Relaxed point defects in Ag5InGa24Se40 (P1)

Each is one defect in a periodic cell, named by the atoms that it adds and removes. Nearby atoms may have rearranged, and its site needn't be the most stable one. Unless it was free, the lattice is the bulk crystal's, which may come from another functional.

One Se vacancy (Ag10Ga48In2Se79, charge +2), loosely relaxed in r2SCAN+rVV10:
139
Lattice="1.2173 11.1789 -0.0015 3.1764 -0.3556 11.8121 22.1906 -5.23 -11.8002" pbc="T T T"
Se 20.754 -0.828 -10.699
Se 21.356 4.761 -10.695
Ga 21.874 -2.374 -9.325
Ga 22.484 3.218 -9.324
Se 17.747 -0.51 -8.819
Se 18.348 5.083 -8.815
Se 20.034 -3.659 -8.214
Se 20.643 1.93 -8.219
Ga 16.159 1.008 -7.753
Se 23.101 -0.949 -7.681
Se 23.714 4.638 -7.679
Ga 16.76 6.599 -7.744
Ga 18.575 -2.021 -7.14
Ga 19.191 3.571 -7.143
Se 14.587 -0.239 -6.475
Ga 21.537 0.471 -6.505
Se 15.177 5.374 -6.454
Ga 22.149 6.059 -6.505
Se 16.714 -3.171 -6.065
Se 17.328 2.418 -6.075
In 24.018 -2.616 -5.892
In 24.643 2.961 -5.905
Ga 12.927 1.269 -5.706
Ga 13.526 6.9 -5.69
Se 19.794 -0.809 -5.368
Se 20.407 4.779 -5.367
Se 22.045 -3.878 -4.753
Se 11.142 -0.012 -4.75
Se 22.662 1.712 -4.759
Se 11.762 5.567 -4.722
Ga 18.293 0.916 -4.422
Ga 18.909 6.506 -4.422
Se 13.617 -2.873 -4.08
Se 14.277 2.673 -4.11
Se 16.489 -0.439 -3.452
Ag 9.637 1.743 -3.541
Se 17.099 5.164 -3.456
Ag 10.181 7.151 -3.351
Ga 23.757 0.232 -3.065
Ga 12.754 4.208 -3.057
Ga 24.361 5.816 -3.067
Se 18.997 -3.325 -2.981
Ga 12.048 -1.332 -3.024
Se 19.599 2.265 -2.985
Se 21.987 -1.174 -2.407
Ga 15.056 1.188 -2.368
Se 22.593 4.41 -2.407
Ga 15.669 6.803 -2.382
Se 7.66 0.538 -2.303
Se 8.013 6.111 -2.251
Se 24.495 -3.891 -1.817
Se 25.109 1.697 -1.809
Se 11.042 3.103 -1.755
Ga 18.123 3.663 -1.75
Ga 17.519 -1.931 -1.745
Se 11.686 8.609 -1.723
Ga 9.967 5.146 -1.433
Se 13.169 0.055 -1.314
Se 13.816 5.61 -1.337
Ag 20.411 0.52 -1.197
Ag 21.023 6.106 -1.196
Ga 8.751 -1.107 -0.963
Se 15.666 -3.177 -0.656
Se 16.282 2.396 -0.659
Ga 22.899 -2.518 -0.615
Se 4.584 1.074 -0.56
Ga 23.508 3.069 -0.613
Se 5.162 6.67 -0.586
Ag 25.309 -5.555 0
Se 18.468 -0.707 0.029
Ag 25.932 0.034 0.007
Se 19.072 4.888 0.023
Se 8.23 8.735 -0.03
Ga 14.21 -1.461 0.315
Ga 14.823 4.105 0.311
Se 21.272 -3.825 0.555
Se 21.877 1.767 0.556
Ga 2.971 2.426 0.613
Ga 3.578 8.086 0.62
Se 10.079 0.339 0.688
Se 10.766 6.031 0.724
Ag 5.4 -0.748 1.063
Se 12.976 2.763 1.268
Se 13.598 8.387 1.288
Ga 19.639 -2.323 1.392
Ga 20.246 3.274 1.387
Ag 5.8 5.275 1.421
Se 15.481 -0.113 1.785
Se 16.084 5.465 1.776
Se 1.926 6.844 1.848
Ga 9.1 7.511 1.775
Se 1.302 1.233 1.859
Ga 8.671 1.474 2.209
Se 17.85 -3.63 2.311
Se 18.46 1.969 2.312
Ga 11.549 4.382 2.326
Ga 10.957 -1.213 2.411
Se 4.084 3.701 2.373
Se 4.694 9.347 2.384
Se 6.725 0.549 2.978
Ga 13.998 1.276 3.004
Se 7.543 6.224 3.037
Ga 14.594 6.847 2.994
Se 9.618 3.277 3.445
Ag 16.354 -1.887 3.539
Ag 16.977 3.719 3.543
Se 10.28 8.87 3.476
Ga 5.856 7.8 3.74
Ga 5.208 2.232 3.822
Se 12.133 0.049 4.118
Se 12.714 5.619 4.071
Se 3.415 0.837 4.747
Se 4.057 6.431 4.728
Se 15.54 8.127 4.74
Se 14.957 2.54 4.753
Ga 10.666 1.733 5.142
Ga 11.263 7.316 5.115
Se 6.53 3.536 5.445
Se 7.111 9.134 5.434
Se 9.391 6.009 6.018
Se 8.823 0.411 6.051
Ga 4.344 -0.498 6.533
Se 11.956 3.156 6.511
Ga 4.961 5.099 6.525
Se 12.568 8.612 6.621
Ga 7.318 1.986 7.181
Ga 7.924 7.603 7.159
Se 3.243 3.889 7.706
Ga 10.361 4.455 7.703
Se 3.846 9.471 7.709
Ga 9.823 -1.121 7.772
Se 5.455 0.834 8.223
Se 6.081 6.412 8.22
Se 8.598 3.215 8.832
Se 9.201 8.841 8.812
Ga 6.437 -0.726 9.924
Ga 7.023 4.829 9.927
Se 5.253 3.469 10.675
Se 5.872 9.091 10.653

One Se vacancy (Ag10Ga48In2Se79, charge -2), relaxed in r2SCAN+rVV10:
139
Lattice="1.2173 11.1789 -0.0015 3.1764 -0.3556 11.8121 22.1906 -5.23 -11.8002" pbc="T T T"
Ag 22.848 0.623 -11.556
Se 20.784 -0.826 -10.781
Ga 21.822 -2.367 -9.326
Ga 22.314 3.765 -9.06
Se 17.745 -0.481 -8.836
Se 18.331 5.058 -8.819
Se 20.034 -3.642 -8.248
Se 20.641 2.005 -8.231
Ga 16.151 1.011 -7.766
Ga 16.78 6.618 -7.777
Se 23.081 -0.942 -7.714
Ga 18.623 -2.026 -7.184
Ga 19.137 3.53 -7.117
Ga 22.335 5.512 -7.097
Se 14.57 -0.226 -6.486
Ga 21.596 0.555 -6.499
Se 15.193 5.391 -6.489
Se 16.738 -3.163 -6.1
Se 17.257 2.412 -6.053
In 23.995 -2.654 -5.938
Ga 12.914 1.277 -5.68
Ga 13.522 6.875 -5.682
Se 20.44 4.761 -5.489
Se 19.806 -0.771 -5.423
Se 22.092 -4.244 -5.145
Se 22.782 1.753 -4.854
Se 11.144 -0.041 -4.756
Se 11.755 5.552 -4.757
Ga 18.308 0.91 -4.451
Ga 18.998 6.483 -4.517
Se 13.611 -2.883 -4.08
Se 14.212 2.702 -4.074
Se 16.488 -0.425 -3.465
Ag 9.62 1.7 -3.52
Se 17.14 5.181 -3.491
Ag 10.223 7.283 -3.515
Ga 24.438 5.713 -3.253
Ga 23.73 0.255 -3.197
Se 19.027 -3.328 -3.033
Ga 12.019 -1.356 -3.004
Se 19.606 2.26 -3.007
Ga 12.625 4.238 -3.003
Se 21.985 -1.218 -2.522
Se 22.595 4.411 -2.492
Ga 15.039 1.192 -2.376
Ga 15.671 6.776 -2.401
Se 7.649 0.478 -2.306
Se 8.245 6.079 -2.292
Se 24.45 -3.924 -1.917
Ga 17.532 -1.955 -1.793
Se 25.084 1.623 -1.796
Ga 18.132 3.662 -1.785
Se 11.059 2.995 -1.73
Se 11.674 8.577 -1.732
Se 13.178 0.032 -1.313
Ag 20.459 0.473 -1.256
Se 13.803 5.628 -1.329
Ag 21.062 6.094 -1.241
Ga 8.779 -1.108 -0.908
Ga 9.38 4.486 -0.905
Se 15.666 -3.182 -0.681
Ga 22.918 -2.512 -0.707
Se 16.271 2.418 -0.678
Ga 23.516 3.081 -0.7
Se 4.576 1.057 -0.459
Se 5.129 6.666 -0.365
Ag 25.316 -5.505 -0.033
Se 18.453 -0.689 -0.028
Se 7.62 3.154 0.013
Se 19.083 4.886 -0.009
Se 8.234 8.744 0.004
Ga 14.186 -1.487 0.319
Ga 14.794 4.11 0.316
Se 21.255 -3.771 0.499
Se 21.876 1.777 0.501
Se 10.079 0.318 0.702
Ga 2.99 2.437 0.735
Se 10.692 5.909 0.695
Ga 3.577 8.145 0.804
Se 24.411 4.549 0.967
Ag 5.551 -0.66 1.243
Se 12.96 2.794 1.304
Ag 6.142 4.911 1.272
Se 13.567 8.379 1.305
Ga 19.651 -2.277 1.351
Ga 20.254 3.266 1.358
Se 15.453 -0.117 1.776
Ga 8.48 1.852 1.774
Se 16.06 5.47 1.783
Ga 9.09 7.441 1.768
Se 1.263 1.216 1.917
Se 1.748 7.28 2.132
Se 17.865 -3.597 2.286
Se 18.452 1.972 2.292
Ga 10.888 -1.187 2.403
Se 4.131 3.728 2.445
Ga 11.493 4.402 2.398
Se 4.798 9.375 2.501
Ga 13.949 1.261 3.002
Ga 14.554 6.847 3.005
Se 6.931 0.627 3.082
Se 7.552 6.218 3.078
Ag 16.347 -1.881 3.526
Se 9.644 3.242 3.459
Ag 16.969 3.715 3.539
Se 10.251 8.836 3.455
Ga 5.288 2.199 3.819
Ga 5.876 7.744 3.849
Se 12.115 0.032 4.115
Se 12.716 5.619 4.113
Se 14.953 2.519 4.739
Se 15.556 8.112 4.736
Se 3.517 0.835 4.818
Se 4.117 6.423 4.799
Ga 10.623 1.728 5.119
Ga 11.22 7.314 5.113
In 2.439 8.697 5.371
Se 6.561 3.524 5.511
Se 7.162 9.134 5.515
Se 8.807 0.41 6.1
Se 9.403 5.998 6.098
Se 11.913 3.106 6.544
Ga 4.979 5.099 6.545
Se 12.528 8.682 6.531
Ga 4.37 -0.518 6.65
Ga 7.338 2.006 7.244
Ga 7.916 7.589 7.234
Se 3.228 3.862 7.677
Ga 9.79 -1.147 7.784
Ga 10.387 4.457 7.795
Se 3.951 9.373 7.755
Se 5.511 0.837 8.32
Se 6.088 6.386 8.3
Se 8.595 3.238 8.915
Se 9.219 8.794 8.891
Ga 6.456 -0.752 10.01
Ga 7.041 4.869 10.053
Se 5.896 9.071 10.756
Se 5.236 3.577 10.873

One Se vacancy (Ag10Ga48In2Se79, charge +1, atomic moments summing to 0.6 μB), loosely relaxed in r2SCAN+rVV10:
139
Lattice="1.2173 11.1789 -0.0015 3.1764 -0.3556 11.8121 22.1906 -5.23 -11.8002" pbc="T T T"
Se 20.755 -0.831 -10.708
Se 21.359 4.762 -10.704
Ga 21.876 -2.371 -9.328
Ga 22.483 3.22 -9.328
Se 17.755 -0.51 -8.821
Se 18.36 5.083 -8.817
Se 20.034 -3.654 -8.219
Se 20.643 1.935 -8.224
Ga 16.162 1.011 -7.759
Ga 16.767 6.601 -7.754
Se 23.106 -0.952 -7.68
Se 23.707 4.641 -7.682
Ga 18.575 -2.02 -7.139
Ga 19.184 3.567 -7.143
Se 14.598 -0.226 -6.477
Ga 21.537 0.474 -6.513
Se 15.192 5.392 -6.459
Ga 22.14 6.059 -6.51
Se 16.714 -3.17 -6.071
Se 17.324 2.418 -6.076
In 24.014 -2.618 -5.879
In 24.646 2.951 -5.92
Ga 12.939 1.282 -5.69
Ga 13.537 6.908 -5.663
Se 19.795 -0.802 -5.374
Se 20.401 4.782 -5.374
Se 22.033 -3.882 -4.752
Se 11.158 -0.013 -4.759
Se 22.656 1.716 -4.767
Se 11.793 5.546 -4.747
Ga 18.287 0.919 -4.419
Ga 18.9 6.508 -4.422
Se 13.628 -2.862 -4.052
Se 14.302 2.68 -4.109
Ag 9.643 1.73 -3.541
Se 17.095 5.169 -3.454
Se 16.486 -0.431 -3.448
Ag 10.19 7.198 -3.435
Ga 23.752 0.24 -3.073
Ga 24.35 5.808 -3.071
Se 18.989 -3.321 -2.985
Ga 12.045 -1.311 -3.008
Se 19.592 2.271 -2.986
Ga 12.728 4.17 -3.047
Se 21.984 -1.167 -2.415
Ga 15.054 1.199 -2.356
Se 22.582 4.406 -2.407
Ga 15.645 6.788 -2.362
Se 7.652 0.555 -2.283
Se 7.991 6.044 -2.29
Se 24.487 -3.894 -1.828
Se 25.107 1.697 -1.812
Se 11.042 3.059 -1.756
Ga 17.503 -1.933 -1.745
Ga 18.109 3.664 -1.747
Se 11.685 8.633 -1.735
Ga 10.151 5.29 -1.577
Se 13.184 0.057 -1.298
Se 13.793 5.605 -1.325
Ag 20.41 0.528 -1.202
Ag 21.017 6.112 -1.202
Ga 8.758 -1.1 -0.957
Se 15.66 -3.182 -0.651
Ga 22.898 -2.517 -0.626
Se 4.581 1.062 -0.563
Se 16.277 2.41 -0.646
Ga 23.506 3.068 -0.617
Se 5.164 6.672 -0.588
Ag 25.313 -5.551 -0.011
Se 18.474 -0.709 0.021
Ag 25.936 0.031 -0.003
Se 19.076 4.886 0.023
Se 8.261 8.712 -0.017
Ga 14.197 -1.472 0.333
Ga 14.789 4.113 0.333
Se 21.274 -3.818 0.547
Se 21.876 1.772 0.554
Ga 2.977 2.425 0.599
Ga 3.583 8.067 0.619
Se 10.065 0.353 0.693
Se 10.711 5.938 0.788
Ag 5.409 -0.774 1.039
Se 12.948 2.792 1.317
Se 13.58 8.371 1.288
Ga 19.64 -2.32 1.39
Ga 20.244 3.276 1.392
Ag 5.858 5.23 1.373
Se 15.475 -0.111 1.785
Se 16.062 5.477 1.79
Se 1.915 6.842 1.849
Ga 9.147 7.476 1.788
Se 1.301 1.241 1.851
Ga 8.666 1.449 2.242
Se 17.854 -3.625 2.305
Se 18.458 1.974 2.31
Se 4.111 3.694 2.343
Ga 10.955 -1.209 2.412
Ga 11.542 4.426 2.434
Se 4.686 9.344 2.38
Se 6.708 0.53 2.976
Ga 13.991 1.287 3.003
Se 7.527 6.233 3.038
Ga 14.586 6.868 3.028
Ag 16.368 -1.87 3.529
Se 9.593 3.241 3.483
Ag 16.981 3.732 3.545
Se 10.287 8.878 3.485
Ga 5.849 7.796 3.73
Ga 5.187 2.21 3.812
Se 12.133 0.053 4.113
Se 12.77 5.641 4.181
Se 4.051 6.418 4.723
Se 3.397 0.828 4.758
Se 14.973 2.538 4.753
Se 15.577 8.144 4.756
Ga 10.635 1.705 5.148
Ga 11.28 7.339 5.135
Se 6.502 3.517 5.436
Se 7.096 9.131 5.434
Se 9.394 6.015 5.991
Se 8.788 0.389 6.063
Ga 4.336 -0.509 6.541
Se 11.929 3.125 6.502
Ga 4.971 5.101 6.519
Se 12.57 8.676 6.61
Ga 7.299 1.974 7.185
Ga 7.951 7.601 7.152
Se 3.239 3.903 7.703
Ga 10.359 4.462 7.688
Se 3.828 9.462 7.707
Ga 9.82 -1.1 7.787
Se 5.433 0.822 8.229
Se 6.1 6.411 8.21
Se 8.588 3.208 8.808
Se 9.207 8.833 8.823
Ga 6.441 -0.742 9.91
Ga 7.049 4.822 9.913
Se 5.262 3.477 10.667
Se 5.874 9.085 10.659

One Se vacancy (Ag10Ga48In2Se79, charge -1, atomic moments summing to 0.6 μB), relaxed in r2SCAN+rVV10:
139
Lattice="1.2173 11.1789 -0.0015 3.1764 -0.3556 11.8121 22.1906 -5.23 -11.8002" pbc="T T T"
Ag 22.85 0.59 -11.575
Se 20.782 -0.829 -10.779
Se 21.285 4.899 -10.758
Ga 21.831 -2.378 -9.342
Ga 22.376 3.687 -9.026
Se 17.763 -0.498 -8.832
Se 18.322 5.064 -8.829
Se 20.043 -3.676 -8.268
Se 20.643 2.017 -8.231
Ga 16.148 0.991 -7.767
Ga 16.763 6.617 -7.777
Se 23.078 -0.943 -7.715
Ga 18.627 -2.049 -7.178
Ga 19.119 3.548 -7.123
Ga 22.332 5.559 -7.015
Se 14.57 -0.235 -6.482
Ga 21.57 0.539 -6.522
Se 15.189 5.388 -6.486
Se 16.739 -3.168 -6.101
Se 17.263 2.402 -6.064
In 24.003 -2.635 -5.93
Ga 12.913 1.274 -5.677
Ga 13.517 6.875 -5.675
Se 20.432 4.761 -5.482
Se 19.811 -0.775 -5.419
Se 22.072 -4.193 -5.109
Se 22.76 1.792 -4.875
Se 11.143 -0.044 -4.754
Se 11.752 5.548 -4.755
Ga 18.978 6.485 -4.502
Ga 18.292 0.906 -4.444
Se 13.612 -2.886 -4.076
Se 14.214 2.7 -4.074
Se 16.48 -0.433 -3.465
Ag 9.625 1.694 -3.51
Se 17.132 5.175 -3.49
Ag 10.225 7.277 -3.508
Ga 23.777 0.301 -3.177
Ga 24.386 5.746 -3.231
Se 19.02 -3.318 -3.038
Ga 12.015 -1.359 -3.001
Se 19.599 2.264 -3.017
Ga 12.626 4.235 -3.002
Se 22.017 -1.17 -2.541
Ga 15.028 1.19 -2.376
Se 22.598 4.405 -2.437
Ga 15.662 6.775 -2.396
Se 7.645 0.478 -2.299
Se 8.24 6.075 -2.285
Se 24.456 -3.923 -1.929
Ga 17.519 -1.952 -1.784
Se 25.12 1.671 -1.776
Ga 18.115 3.655 -1.782
Se 11.062 2.994 -1.724
Se 11.669 8.575 -1.724
Se 13.174 0.027 -1.311
Ag 20.458 0.492 -1.26
Se 13.8 5.625 -1.324
Ag 21.027 6.105 -1.247
Ga 8.779 -1.107 -0.901
Ga 9.384 4.484 -0.9
Se 15.663 -3.185 -0.678
Ga 22.916 -2.499 -0.722
Se 16.267 2.41 -0.676
Ga 23.534 3.088 -0.637
Se 4.576 1.046 -0.467
Se 5.134 6.67 -0.384
Ag 25.314 -5.494 -0.034
Se 18.471 -0.688 -0.031
Se 7.622 3.152 0.018
Se 19.078 4.878 -0.008
Se 8.23 8.747 0.02
Ga 14.18 -1.489 0.324
Ga 14.79 4.108 0.32
Se 21.263 -3.771 0.472
Se 21.883 1.775 0.514
Se 10.079 0.316 0.71
Ga 3.003 2.441 0.718
Se 10.692 5.907 0.704
Ga 3.586 8.143 0.771
Ga 19.658 -2.282 1.349
Ag 5.544 -0.66 1.255
Se 12.958 2.79 1.305
Ag 6.154 4.917 1.259
Se 13.563 8.374 1.307
Ga 20.242 3.261 1.362
Se 15.45 -0.12 1.777
Ga 8.49 1.854 1.78
Se 16.062 5.465 1.784
Ga 9.106 7.448 1.776
Se 1.278 1.221 1.906
Se 1.788 7.222 2.121
Se 17.872 -3.598 2.277
Se 18.454 1.956 2.292
Ga 10.896 -1.187 2.41
Se 4.128 3.746 2.427
Ga 11.499 4.4 2.405
Se 4.749 9.395 2.502
Ga 13.948 1.26 3.004
Ga 14.556 6.844 3.006
Se 6.924 0.634 3.087
Se 7.544 6.225 3.076
Ag 16.348 -1.884 3.523
Se 9.643 3.247 3.467
Ag 16.969 3.707 3.538
Se 10.256 8.837 3.466
Ga 5.294 2.222 3.796
Ga 5.894 7.777 3.81
Se 12.117 0.03 4.124
Se 12.719 5.615 4.12
Se 14.955 2.516 4.74
Se 15.559 8.11 4.736
Se 3.51 0.865 4.802
Se 4.129 6.412 4.757
Ga 10.627 1.728 5.119
Ga 11.233 7.313 5.117
In 2.428 8.474 5.424
Se 6.555 3.538 5.504
Se 7.155 9.137 5.502
Se 8.802 0.413 6.101
Se 9.406 5.996 6.093
Se 11.916 3.1 6.549
Se 12.533 8.682 6.54
Ga 4.381 -0.498 6.606
Ga 5 5.109 6.555
Ga 7.336 2.006 7.239
Ga 7.936 7.592 7.224
Se 3.852 9.399 7.617
Se 3.231 3.897 7.679
Ga 9.797 -1.142 7.784
Ga 10.396 4.457 7.794
Se 5.488 0.833 8.308
Se 6.09 6.411 8.292
Se 8.589 3.24 8.909
Se 9.218 8.799 8.888
Ga 6.457 -0.755 9.996
Ga 7.045 4.869 10.035
Se 5.879 9.079 10.733
Se 5.242 3.569 10.851

One Ga vacancy (Ag10Ga47In2Se80, charge -3), relaxed in r2SCAN+rVV10:
139
Lattice="1.2173 11.1789 -0.0015 3.1764 -0.3556 11.8121 22.1906 -5.23 -11.8002" pbc="T T T"
Ag 22.785 0.383 -11.739
Se 20.79 -0.866 -10.663
Se 21.388 4.781 -10.707
Ga 21.98 -2.333 -9.205
Ga 22.373 3.204 -9.226
Se 17.751 -0.517 -8.818
Se 18.354 5.093 -8.838
Se 20.025 -3.657 -8.211
Se 20.814 1.924 -7.967
Ga 16.222 1.045 -7.755
Ga 16.798 6.608 -7.758
Se 23.736 4.669 -7.657
Se 22.907 -0.895 -7.575
Ga 19.269 3.502 -7.234
Ga 18.663 -1.965 -7.062
Se 14.603 -0.198 -6.493
Se 15.193 5.374 -6.482
Ga 22.164 6.088 -6.502
Se 16.714 -3.161 -6.092
Se 17.329 2.462 -6.087
In 23.998 -2.483 -5.98
In 24.49 2.941 -5.818
Ga 12.943 1.283 -5.687
Ga 13.542 6.872 -5.687
Se 19.844 -0.714 -5.461
Se 20.387 4.807 -5.394
Se 22.688 1.453 -4.933
Se 22.079 -3.86 -4.753
Se 11.161 -0.032 -4.762
Se 11.763 5.558 -4.762
Ga 18.345 0.839 -4.539
Ga 18.925 6.519 -4.465
Se 13.612 -2.883 -4.071
Se 14.225 2.707 -4.069
Se 16.467 -0.414 -3.453
Ag 9.632 1.711 -3.541
Se 17.1 5.176 -3.457
Ag 10.233 7.299 -3.539
Ga 23.767 0.344 -3.146
Ga 24.361 5.832 -3.097
Se 18.978 -3.326 -2.975
Ga 12.033 -1.346 -3.006
Se 19.583 2.238 -3.035
Ga 12.643 4.243 -3.011
Se 22.051 -1.144 -2.39
Ga 15.042 1.186 -2.369
Se 22.612 4.394 -2.421
Ga 15.661 6.782 -2.375
Se 7.656 0.479 -2.342
Se 8.255 6.069 -2.338
Se 24.5 -3.906 -1.811
Ga 17.516 -1.905 -1.774
Se 25.149 1.685 -1.753
Ga 18.145 3.63 -1.79
Se 11.068 2.997 -1.745
Se 11.675 8.581 -1.746
Se 13.157 0.047 -1.303
Se 13.781 5.635 -1.313
Ag 20.439 0.535 -1.222
Ag 21.043 6.095 -1.213
Ga 8.776 -1.11 -0.937
Ga 9.384 4.481 -0.937
Se 15.652 -3.17 -0.662
Se 16.259 2.416 -0.666
Ga 22.943 -2.481 -0.609
Ga 23.552 3.084 -0.611
Se 4.606 1.058 -0.522
Se 5.19 6.648 -0.503
Ag 25.353 -5.574 -0.023
Se 18.464 -0.693 0.009
Se 7.619 3.156 -0.02
Se 19.066 4.868 -0.005
Se 8.228 8.745 -0.023
Ga 14.179 -1.478 0.313
Ga 14.796 4.112 0.311
Se 21.27 -3.795 0.532
Se 21.899 1.776 0.553
Se 10.058 0.319 0.689
Ga 3.01 2.456 0.668
Se 10.668 5.91 0.686
Ga 3.581 8.046 0.679
Ag 5.529 -0.656 1.205
Ag 6.13 4.926 1.209
Se 12.956 2.797 1.302
Se 13.56 8.384 1.304
Ga 19.66 -2.291 1.392
Ga 20.278 3.282 1.373
Se 15.448 -0.126 1.786
Se 1.332 1.224 1.829
Ga 8.458 1.857 1.754
Se 16.06 5.466 1.785
Ga 9.066 7.446 1.753
Se 1.912 6.882 1.917
Se 17.861 -3.617 2.301
Se 18.477 1.977 2.299
Ga 10.877 -1.186 2.388
Se 4.122 3.771 2.387
Ga 11.488 4.404 2.383
Se 4.746 9.357 2.378
Ga 13.958 1.266 3
Ga 14.566 6.856 2.999
Se 6.892 0.64 3.052
Se 7.5 6.231 3.05
Se 9.629 3.249 3.439
Se 10.234 8.839 3.441
Ag 16.379 -1.877 3.545
Ag 16.983 3.706 3.537
Ga 5.227 2.213 3.761
Ga 5.826 7.792 3.77
Se 12.102 0.04 4.095
Se 12.712 5.627 4.094
Se 14.955 2.521 4.74
Se 15.563 8.113 4.737
Se 3.439 0.874 4.761
Se 4.047 6.47 4.771
Ga 10.615 1.733 5.092
Ga 11.225 7.321 5.09
Se 6.511 3.553 5.446
Se 7.105 9.146 5.457
Se 8.792 0.42 6.057
Se 9.401 6.011 6.054
Ga 4.321 -0.474 6.542
Se 11.922 3.104 6.506
Ga 4.93 5.099 6.537
Se 12.535 8.692 6.501
Ga 7.299 2.022 7.173
Ga 7.909 7.61 7.176
Ga 9.79 -1.133 7.741
Se 3.27 3.864 7.73
Ga 10.393 4.458 7.742
Se 3.842 9.477 7.709
Se 5.485 0.819 8.246
Se 6.093 6.406 8.237
Se 8.601 3.225 8.83
Se 9.22 8.808 8.828
Ga 6.462 -0.74 9.965
Ga 7.058 4.857 9.967
Se 5.295 3.482 10.7
Se 5.918 9.05 10.667

One Ga vacancy (Ag10Ga47In2Se80, charge -2, atomic moments summing to 0.7 μB), relaxed in r2SCAN+rVV10:
139
Lattice="1.2173 11.1789 -0.0015 3.1764 -0.3556 11.8121 22.1906 -5.23 -11.8002" pbc="T T T"
Ag 22.188 -5.185 -11.783
Ag 22.776 0.388 -11.744
Se 20.78 -0.853 -10.653
Se 21.382 4.779 -10.721
Ga 21.94 -2.305 -9.161
Ga 22.381 3.219 -9.231
Se 17.752 -0.522 -8.816
Se 18.361 5.09 -8.835
Se 20.02 -3.646 -8.201
Se 20.837 1.929 -7.945
Ga 16.204 1.036 -7.757
Ga 16.791 6.604 -7.754
Se 23.733 4.683 -7.667
Se 22.959 -0.871 -7.531
Ga 19.255 3.502 -7.226
Ga 18.637 -1.964 -7.048
Se 14.598 -0.205 -6.492
Se 15.192 5.373 -6.483
Ga 22.152 6.084 -6.497
Se 16.708 -3.166 -6.082
Se 17.328 2.453 -6.092
In 24.028 -2.531 -5.976
In 24.553 2.95 -5.871
Ga 12.937 1.284 -5.684
Ga 13.537 6.874 -5.684
Se 19.838 -0.714 -5.461
Se 20.385 4.807 -5.391
Se 22.68 1.535 -4.917
Se 22.077 -3.861 -4.752
Se 11.158 -0.034 -4.765
Se 11.76 5.556 -4.765
Ga 18.335 0.838 -4.528
Ga 18.912 6.515 -4.45
Se 13.613 -2.882 -4.072
Se 14.227 2.709 -4.072
Se 16.463 -0.418 -3.458
Ag 9.632 1.709 -3.539
Se 17.093 5.171 -3.456
Ag 10.232 7.297 -3.537
Ga 23.78 0.303 -3.168
Ga 24.364 5.817 -3.12
Se 18.977 -3.322 -2.973
Ga 12.028 -1.347 -3.008
Se 19.573 2.24 -3.026
Ga 12.638 4.242 -3.013
Se 22.045 -1.133 -2.387
Ga 15.033 1.187 -2.373
Se 22.607 4.38 -2.421
Ga 15.649 6.784 -2.374
Se 7.65 0.482 -2.339
Se 8.25 6.071 -2.336
Se 24.502 -3.93 -1.814
Ga 17.497 -1.905 -1.774
Se 25.145 1.671 -1.778
Ga 18.121 3.629 -1.784
Se 11.065 2.996 -1.743
Se 11.671 8.582 -1.746
Se 13.159 0.042 -1.305
Se 13.78 5.63 -1.313
Ag 20.436 0.551 -1.212
Ag 21.05 6.095 -1.221
Ga 8.774 -1.109 -0.936
Ga 9.382 4.483 -0.937
Se 15.65 -3.172 -0.663
Se 16.254 2.411 -0.664
Ga 22.961 -2.485 -0.625
Ga 23.553 3.054 -0.613
Se 4.597 1.057 -0.509
Se 5.181 6.645 -0.507
Se 18.474 -0.697 0.003
Se 7.615 3.157 -0.02
Se 19.084 4.863 -0.012
Se 8.224 8.743 -0.022
Ga 14.174 -1.478 0.317
Ga 14.789 4.112 0.316
Se 21.286 -3.789 0.514
Se 21.909 1.763 0.572
Se 10.059 0.32 0.685
Ga 3.01 2.465 0.664
Se 10.669 5.911 0.684
Ga 3.59 8.051 0.67
Ag 5.531 -0.665 1.21
Ag 6.129 4.923 1.209
Se 12.952 2.793 1.299
Se 13.556 8.381 1.3
Ga 19.655 -2.292 1.392
Ga 20.276 3.281 1.382
Se 15.449 -0.126 1.783
Ga 8.465 1.858 1.751
Se 16.061 5.467 1.781
Ga 9.072 7.446 1.75
Se 1.315 1.272 1.875
Se 1.9 6.889 1.899
Se 17.867 -3.625 2.295
Se 18.478 1.975 2.294
Ga 10.877 -1.185 2.384
Se 4.113 3.775 2.39
Ga 11.488 4.404 2.38
Se 4.732 9.357 2.382
Ga 13.957 1.266 2.998
Se 7.497 6.23 3.047
Ga 14.565 6.856 2.996
Se 6.889 0.644 3.05
Se 9.629 3.248 3.439
Se 10.236 8.836 3.44
Ag 16.379 -1.88 3.536
Ag 16.98 3.708 3.533
Ga 5.235 2.217 3.755
Ga 5.839 7.797 3.761
Se 12.103 0.038 4.094
Se 12.712 5.626 4.092
Se 14.959 2.52 4.736
Se 15.569 8.112 4.732
Se 3.448 0.856 4.757
Se 4.052 6.453 4.757
Ga 10.618 1.732 5.088
Ga 11.227 7.32 5.087
Se 6.513 3.553 5.446
Se 7.114 9.138 5.455
Se 8.792 0.414 6.052
Se 9.4 6.003 6.05
Ga 4.349 -0.482 6.54
Se 11.923 3.101 6.506
Ga 4.951 5.1 6.536
Se 12.537 8.689 6.501
Ga 7.314 2.017 7.169
Ga 7.926 7.602 7.174
Ga 9.8 -1.13 7.739
Se 3.271 3.866 7.723
Ga 10.4 4.459 7.742
Se 3.848 9.473 7.698
Se 5.487 0.822 8.243
Se 6.093 6.412 8.237
Se 8.598 3.226 8.83
Se 9.219 8.812 8.828
Ga 6.472 -0.737 9.954
Ga 7.055 4.848 9.959
Se 5.28 3.481 10.698
Se 5.905 9.086 10.69
